Relaxed surfaces of Sr2SiIr (Amm2)

Miller indices refer to the conventional cell with roughly a = 4.1 Å, b = 4.6 Å, c = 11.2 Å. A slab's termination, or an adsorbate's site, needn't be the most stable one. Unless it was free, the lattice is the bulk crystal's, which may come from another functional.

A (001) slab (3 Ir, 3 Si and 6 Sr atoms), relaxed in r2SCAN+rVV10 with the first 4 atoms held:
12
Lattice="4.2125 0 0 0 4.808 0 0 0 29.3183" pbc="T T F"
Sr 0 2.404 13.09
Ir 2.106 0 14.162
Si 0 0 15.138
Sr 2.106 2.404 16.228
Sr 0 0 7.597
Ir 2.106 2.404 8.8
Si 0 2.404 9.737
Sr 2.106 0 10.802
Sr 0 0 18.477
Ir 2.106 2.404 19.597
Si 0 2.404 20.565
Sr 2.106 0 21.59
